Relaxed point defects in Fe7Ga6 (R-3m)

Each is one defect in a periodic cell, named by the atoms that it adds and removes. Nearby atoms may have rearranged, and its site needn't be the most stable one. Unless it was free, the lattice is the bulk crystal's, which may come from another functional.

One Fe vacancy (Fe55Ga48, net moment 139.6 μB), relaxed in r2SCAN:
103
Lattice="6.2704 -3.6202 -10.2186 0 7.2404 -10.2186 0 0 30.6557" pbc="T T T"
Fe 6.261 2.049 -14.753
Fe 4.912 2.812 -10.86
Ga 2.43 3.058 -10.204
Fe 6.261 1.121 -9.569
Fe 4.094 2.381 -8.318
Ga 4.835 0.006 -7.658
Ga 2.339 4.293 -7.712
Ga 2.179 1.281 -7.109
Fe 6.242 2.063 -7.05
Ga 4.047 2.382 -5.671
Ga 3.86 -0.588 -5.106
Ga 1.405 3.619 -5.104
Fe 4.958 -2.862 -4.582
Ga 6.251 1.099 -4.556
Fe 2.147 1.239 -4.458
Fe 2.153 -1.243 -3.199
Fe 0.001 2.47 -3.189
Fe 4.899 2.833 -3.163
Ga 6.267 -1.093 -3.141
Ga 3.846 0.565 -2.561
Ga 2.416 3.022 -2.541
Ga 4.086 -2.359 -2.017
Ga 0 4.701 -2.014
Fe 1.385 0.761 -1.878
Fe 6.26 1.114 -1.9
Fe 4.102 2.356 -0.664
Ga 2.219 -1.281 -0.506
Ga 0.033 2.53 -0.544
Fe 0.01 -0.006 0.039
Ga 4.837 -0.013 0.015
Ga 2.419 4.189 -0.001
Fe 4.162 -2.403 0.641
Ga 2.201 1.164 0.648
Fe 6.266 2.038 0.615
Fe 6.266 -3.618 1.272
Fe 6.255 -1.116 1.901
Fe 0.01 1.602 1.934
Ga 4.069 2.379 1.975
Ga 3.722 -0.551 2.507
Ga 1.429 3.647 2.554
Fe 4.833 -2.79 3.147
Ga 6.251 1.093 3.109
Fe 2.16 1.302 3.244
Fe 0.117 -0.068 3.689
Fe 2.166 -1.25 4.428
Fe 0.045 2.497 4.421
Ga 6.231 -1.076 4.547
Fe 4.895 2.838 4.484
Fe 6.247 -3.607 5.104
Ga 3.839 0.594 5.115
Ga 2.422 3.087 5.173
Ga 4.066 -2.347 5.683
Fe 1.356 0.794 5.684
Fe 4.132 2.384 7.03
Fe 6.266 -2.039 7.055
Ga 2.181 -1.259 7.098
Fe 0.004 -0.003 7.645
Ga 4.861 0.016 7.678
Ga 2.436 4.212 7.689
Ga 2.2 1.27 8.205
Fe 4.108 -2.372 8.317
Fe 1.363 -0.787 9.596
Fe 0.021 1.58 9.578
Ga 4.096 2.326 9.675
Ga 3.852 -0.569 10.217
Ga 1.423 3.624 10.223
Fe 4.91 -2.835 10.802
Fe 2.16 1.258 10.868
Fe 2.141 -1.236 12.118
Ga 6.244 -1.093 12.193
Fe 4.888 2.81 12.152
Fe 6.264 -3.616 12.767
Ga 3.827 0.559 12.773
Ga 2.413 3.05 12.779
Ga 4.065 -2.347 13.323
Fe 1.334 0.803 13.388
Fe 6.223 1.098 13.462
Fe 4.131 2.333 14.64
Fe 6.26 -2.038 14.702
Ga 2.179 -1.258 14.765
Ga 2.44 4.191 15.331
Ga 4.808 -0.021 15.391
Ga 2.174 1.278 15.881
Fe 4.114 -2.375 15.984
Fe 0 4.762 15.979
Fe 1.353 -0.781 17.264
Ga 4.08 2.36 17.296
Ga 3.841 -0.595 17.908
Ga 1.433 3.627 17.876
Fe 2.165 1.262 18.537
Fe 4.923 -2.842 18.56
Fe 0.033 5.66 18.559
Fe 0.01 -0.006 19.157
Fe 2.163 -1.249 19.8
Fe 0.011 2.51 19.773
Ga 3.843 0.575 20.442
Ga 4.082 -2.357 21.022
Fe 1.368 0.795 21.052
Ga 0.092 4.752 21.085
Ga 2.192 -1.266 22.444
Fe 4.156 -2.4 23.653
Fe 1.357 -0.783 24.927
Fe 0 0 26.845
